Relaxed structures from a DFT study of HfCl4 adsorbed on fluorinated α-Al2O3(0001), with 15.3 bridging F per nm²

They can include metastable forms and reference structures, such as a clean host or a free molecule. Learned potentials proposed many of the starting structures, and made any amorphous part.

A slab (Al42Cl4F42HfO42), relaxed in r2SCAN+rVV10 with the first 28 atoms held:
131
Lattice="12.5758 0 0 -6.2879 10.891 0 0 0 27" pbc="T T F"
F 10.91 0.639 5
F 1.387 1.123 5.001
F 3.873 1.349 5.001
F 6.419 2.195 5.001
F 9.472 2.679 5
F -0.618 2.905 5
F 1.928 3.751 5
F 4.981 4.235 5
F 7.466 4.461 5
F -2.563 5.307 5
F 0.489 5.791 5
F 2.975 6.017 5
F 5.521 6.863 5
F -4.002 7.347 5
F -1.516 7.573 5
F 1.03 8.419 5.001
F 4.082 8.903 5
F 6.568 9.129 5
F -3.462 9.975 5
F -0.409 10.459 5
F 2.077 10.684 5
Al 5.391 1.038 5.824
Al 0.899 2.593 5.824
Al 8.984 4.149 5.824
Al 4.492 5.705 5.824
Al 0.001 7.261 5.824
Al -4.49 8.817 5.824
Al 3.594 10.373 5.824
Al 2.696 0.519 6.153
Al 10.78 2.075 6.153
Al 6.289 3.631 6.153
Al 1.797 5.186 6.152
Al -2.694 6.742 6.152
Al 5.391 8.298 6.152
Al 0.899 9.854 6.153
O 4.28 0.076 7.066
O 6.778 0.556 7.066
O 9.605 0.924 7.066
O -0.212 1.632 7.066
O 2.287 2.112 7.066
O 5.114 2.48 7.066
O 7.873 3.188 7.066
O 10.371 3.667 7.066
O 0.622 4.036 7.066
O 3.381 4.744 7.066
O 5.88 5.224 7.066
O 8.706 5.591 7.066
O -1.11 6.3 7.065
O 1.389 6.78 7.066
O 4.215 7.147 7.065
O 6.975 7.856 7.065
O -3.103 8.335 7.066
O -0.276 8.704 7.066
O 2.483 9.412 7.066
O 4.982 9.892 7.066
O -4.768 10.259 7.066
Al 0.001 0 7.882
Al 8.085 1.556 7.882
Al 3.594 3.111 7.881
Al -0.898 4.668 7.88
Al 7.187 6.224 7.881
Al 2.696 7.78 7.88
Al -1.796 9.335 7.882
Al 5.391 1.037 8.426
Al 0.898 2.592 8.425
Al 8.982 4.149 8.426
Al 4.493 5.705 8.425
Al 0 7.262 8.425
Al -4.491 8.817 8.425
Al 3.594 10.373 8.426
O 8.362 0.113 9.243
O 11.188 0.483 9.243
O 1.112 0.961 9.241
O 3.871 1.668 9.241
O 6.697 2.038 9.243
O 9.197 2.517 9.243
O -0.621 3.225 9.243
O 2.205 3.594 9.241
O 4.705 4.073 9.243
O 7.463 4.78 9.243
O -2.286 5.15 9.24
O 0.214 5.629 9.24
O 2.972 6.336 9.24
O 5.799 6.706 9.241
O 8.298 7.185 9.241
O -1.52 7.892 9.241
O 1.308 8.261 9.243
O 3.807 8.741 9.241
O 6.565 9.448 9.241
O -3.184 9.817 9.241
O -0.684 10.296 9.243
Al 2.696 0.517 10.161
Al 10.78 2.075 10.165
Al 6.288 3.631 10.165
Al 1.797 5.186 10.154
Al -2.696 6.743 10.161
Al 5.392 8.299 10.161
Al 0.899 9.853 10.165
Al 0.001 0.001 10.477
Al 8.085 1.556 10.478
Al 3.593 3.11 10.476
Al -0.9 4.669 10.476
Al 7.186 6.223 10.477
Al 2.698 7.78 10.476
Al -1.795 9.335 10.478
F 7.057 0.4 11.312
F 9.6 1.243 11.312
F -0.484 1.47 11.312
F 2.563 1.954 11.305
F 5.107 2.799 11.313
F 7.598 3.024 11.312
F -1.925 3.514 11.313
F 0.617 4.36 11.311
F 3.103 4.578 11.311
F 6.156 5.069 11.312
F 8.701 5.91 11.31
F -1.385 6.139 11.304
F 1.671 6.621 11.311
F 4.214 7.465 11.305
F 6.702 7.693 11.31
F -2.826 8.181 11.31
F -0.281 9.02 11.312
F 2.21 9.246 11.313
F 5.26 9.736 11.31
F -4.772 10.576 11.31
F -2.281 10.804 11.31
Cl 1.615 3.021 14.226
Cl 3.736 6.144 14.236
Cl -0.027 6.419 14.227
Hf 1.773 5.193 14.971
Cl 1.765 5.19 17.271

A slab (Al42Cl4F42HfO42), relaxed in r2SCAN+rVV10 with the first 28 atoms held:
131
Lattice="12.5758 0 0 -6.2879 10.891 0 0 0 27" pbc="T T F"
F 10.91 0.639 5
F 1.387 1.123 5.001
F 3.873 1.349 5.001
F 6.419 2.195 5.001
F 9.472 2.679 5
F -0.618 2.905 5
F 1.928 3.751 5
F 4.981 4.235 5
F 7.466 4.461 5
F -2.563 5.307 5
F 0.489 5.791 5
F 2.975 6.017 5
F 5.521 6.863 5
F -4.002 7.347 5
F -1.516 7.573 5
F 1.03 8.419 5.001
F 4.082 8.903 5
F 6.568 9.129 5
F -3.462 9.975 5
F -0.409 10.459 5
F 2.077 10.684 5
Al 5.391 1.038 5.824
Al 0.899 2.593 5.824
Al 8.984 4.149 5.824
Al 4.492 5.705 5.824
Al 0.001 7.261 5.824
Al -4.49 8.817 5.824
Al 3.594 10.373 5.824
Al 2.696 0.519 6.153
Al 10.78 2.075 6.153
Al 6.289 3.631 6.153
Al 1.797 5.186 6.153
Al -2.694 6.742 6.152
Al 5.391 8.298 6.152
Al 0.899 9.854 6.153
O 4.28 0.076 7.066
O 6.779 0.556 7.066
O 9.605 0.924 7.066
O -0.212 1.632 7.066
O 2.287 2.112 7.066
O 5.114 2.48 7.066
O 7.873 3.188 7.066
O 10.371 3.667 7.066
O 0.622 4.036 7.066
O 3.382 4.744 7.066
O 5.88 5.224 7.066
O 8.706 5.591 7.065
O -1.11 6.3 7.066
O 1.389 6.78 7.066
O 4.215 7.147 7.065
O 6.975 7.856 7.065
O -3.103 8.336 7.065
O -0.276 8.704 7.066
O 2.483 9.412 7.066
O 4.982 9.892 7.066
O -4.768 10.259 7.065
Al 0.001 0 7.881
Al 8.085 1.556 7.881
Al 3.594 3.111 7.881
Al -0.898 4.668 7.881
Al 7.187 6.224 7.881
Al 2.696 7.78 7.88
Al -1.796 9.335 7.881
Al 5.391 1.037 8.426
Al 0.899 2.593 8.425
Al 8.983 4.149 8.426
Al 4.493 5.705 8.425
Al 0.001 7.262 8.425
Al -4.491 8.817 8.425
Al 3.594 10.373 8.426
O 8.362 0.112 9.242
O 11.188 0.483 9.243
O 1.112 0.961 9.24
O 3.871 1.668 9.24
O 6.697 2.039 9.242
O 9.197 2.517 9.242
O -0.62 3.225 9.243
O 2.206 3.594 9.241
O 4.705 4.073 9.243
O 7.463 4.78 9.242
O -2.286 5.149 9.24
O 0.214 5.629 9.241
O 2.972 6.336 9.24
O 5.8 6.706 9.24
O 8.299 7.184 9.24
O -1.52 7.893 9.24
O 1.308 8.261 9.243
O 3.807 8.741 9.24
O 6.566 9.448 9.241
O -3.184 9.817 9.24
O -0.683 10.296 9.242
Al 2.696 0.517 10.16
Al 10.78 2.076 10.164
Al 6.288 3.631 10.164
Al 1.797 5.186 10.155
Al -2.695 6.743 10.159
Al 5.392 8.299 10.16
Al 0.899 9.853 10.164
Al 0.001 0.001 10.477
Al 8.085 1.556 10.477
Al 3.593 3.111 10.477
Al -0.898 4.669 10.478
Al 7.187 6.224 10.477
Al 2.697 7.779 10.477
Al -1.795 9.335 10.477
F 7.057 0.401 11.312
F 9.6 1.244 11.312
F -0.484 1.47 11.311
F 2.561 1.954 11.302
F 5.107 2.799 11.313
F 7.599 3.024 11.311
F -1.926 3.515 11.313
F 0.62 4.355 11.311
F 3.106 4.582 11.311
F 6.157 5.069 11.311
F 8.702 5.91 11.309
F -1.384 6.142 11.302
F 1.667 6.622 11.311
F 4.215 7.464 11.302
F 6.703 7.694 11.309
F -2.826 8.181 11.308
F -0.281 9.02 11.311
F 2.211 9.246 11.313
F 5.259 9.736 11.309
F -4.772 10.576 11.309
F -2.282 10.804 11.309
Cl 2.148 3.023 14.304
Cl -0.249 5.94 14.302
Cl 3.476 6.557 14.305
Hf 1.791 5.173 15.043
Cl 1.787 5.172 17.341

A slab (Al42Cl4F42HfO42), relaxed in r2SCAN+rVV10 with the first 28 atoms held:
131
Lattice="12.5758 0 0 -6.2879 10.891 0 0 0 27" pbc="T T F"
F 10.91 0.639 5
F 1.387 1.123 5.001
F 3.873 1.349 5.001
F 6.419 2.195 5.001
F 9.472 2.679 5
F -0.618 2.905 5
F 1.928 3.751 5
F 4.981 4.235 5
F 7.466 4.461 5
F -2.563 5.307 5
F 0.489 5.791 5
F 2.975 6.017 5
F 5.521 6.863 5
F -4.002 7.347 5
F -1.516 7.573 5
F 1.03 8.419 5.001
F 4.082 8.903 5
F 6.568 9.129 5
F -3.462 9.975 5
F -0.409 10.459 5
F 2.077 10.684 5
Al 5.391 1.038 5.824
Al 0.899 2.593 5.824
Al 8.984 4.149 5.824
Al 4.492 5.705 5.824
Al 0.001 7.261 5.824
Al -4.49 8.817 5.824
Al 3.594 10.373 5.824
Al 2.696 0.519 6.153
Al 10.78 2.075 6.152
Al 6.289 3.631 6.153
Al 1.797 5.186 6.152
Al -2.694 6.742 6.152
Al 5.391 8.298 6.152
Al 0.899 9.854 6.153
O 4.28 0.076 7.066
O 6.778 0.556 7.066
O 9.605 0.924 7.066
O -0.212 1.632 7.066
O 2.287 2.112 7.066
O 5.113 2.48 7.066
O 7.873 3.188 7.066
O 10.372 3.668 7.066
O 0.622 4.036 7.066
O 3.381 4.744 7.066
O 5.88 5.223 7.066
O 8.707 5.592 7.066
O -1.11 6.3 7.066
O 1.388 6.779 7.066
O 4.215 7.147 7.066
O 6.975 7.855 7.065
O -3.102 8.335 7.066
O -0.276 8.703 7.066
O 2.483 9.412 7.066
O 4.982 9.892 7.066
O -4.767 10.259 7.066
Al 0.001 0.001 7.881
Al 8.085 1.556 7.881
Al 3.594 3.112 7.881
Al -0.897 4.668 7.882
Al 7.187 6.223 7.881
Al 2.695 7.779 7.881
Al -1.795 9.335 7.881
Al 5.391 1.037 8.425
Al 0.899 2.594 8.426
Al 8.984 4.149 8.426
Al 4.492 5.704 8.425
Al 0.001 7.26 8.426
Al -4.489 8.816 8.425
Al 3.593 10.374 8.425
O 8.362 0.114 9.241
O 11.188 0.482 9.243
O 1.112 0.961 9.242
O 3.87 1.668 9.242
O 6.697 2.038 9.242
O 9.197 2.517 9.243
O -0.621 3.224 9.243
O 2.206 3.594 9.243
O 4.705 4.072 9.241
O 7.464 4.781 9.242
O -2.286 5.15 9.243
O 0.215 5.629 9.243
O 2.972 6.336 9.242
O 5.8 6.706 9.239
O 8.299 7.185 9.242
O -1.519 7.892 9.243
O 1.308 8.261 9.242
O 3.807 8.74 9.239
O 6.565 9.449 9.239
O -3.183 9.817 9.241
O -0.684 10.296 9.242
Al 5.391 8.298 10.149
Al 2.696 0.518 10.161
Al 10.78 2.074 10.165
Al 6.288 3.63 10.161
Al 1.798 5.186 10.165
Al -2.694 6.742 10.165
Al 0.899 9.854 10.162
Al 0.001 -0.001 10.478
Al 8.085 1.557 10.477
Al 3.594 3.111 10.477
Al -0.897 4.668 10.477
Al 7.187 6.224 10.478
Al 2.697 7.779 10.478
Al -1.795 9.335 10.477
F 7.056 0.401 11.31
F 9.599 1.242 11.312
F -0.486 1.466 11.314
F 2.565 1.956 11.311
F 5.109 2.798 11.31
F 7.599 3.026 11.31
F -1.925 3.512 11.312
F 0.617 4.355 11.312
F 3.109 4.58 11.312
F 6.153 5.069 11.304
F 8.7 5.912 11.313
F -1.384 6.136 11.312
F 1.669 6.625 11.313
F 4.218 7.46 11.304
F 6.702 7.701 11.304
F -2.825 8.181 11.312
F -0.28 9.022 11.311
F 2.213 9.252 11.304
F 5.252 9.732 11.304
F -4.77 10.572 11.304
F -2.281 10.804 11.31
Cl 6.376 6.343 14.309
Cl 3.22 8.428 14.309
Cl 6.604 10.119 14.31
Hf 5.399 8.297 15.04
Cl 5.4 8.296 17.338
